Relaxed structures: Ni3Sn2 with Ag on 4 of 12 Ni sites and Zn on 1 of 8 Sn sites

The cell and atoms relaxed within their starting symmetry. The learned potential PET-MAD chose the sites of any additives.

The crystal (Ag4Ni8Sn7Zn), relaxed in r2SCAN:
{"group": "Pm", "cell": {"a": 7.32, "b": 5.333, "c": 8.447, "beta": 91.95}, "sites": [["Ag", "2c", 0.2428, 0.2475, 0.1154], ["Ag", "2c", 0.7555, 0.2482, 0.8769], ["Ni", "1a", 0.4189, 0, 0.8671], ["Ni", "1a", 0.8972, 0, 0.6257], ["Ni", "1b", 0.1103, 0.5, 0.3801], ["Ni", "1b", 0.5694, 0.5, 0.1319], ["Ni", "2c", 0.2432, 0.242, 0.6206], ["Ni", "2c", 0.758, 0.253, 0.3825], ["Sn", "1a", 0.0782, 0, 0.3778], ["Sn", "1a", 0.5533, 0, 0.5862], ["Sn", "1a", 0.6026, 0, 0.1499], ["Sn", "1b", 0.392, 0.5, 0.8491], ["Sn", "1b", 0.4512, 0.5, 0.4185], ["Sn", "1b", 0.9064, 0.5, 0.1432], ["Sn", "1b", 0.928, 0.5, 0.6267], ["Zn", "1a", 0.0936, 0, 0.8529]]}
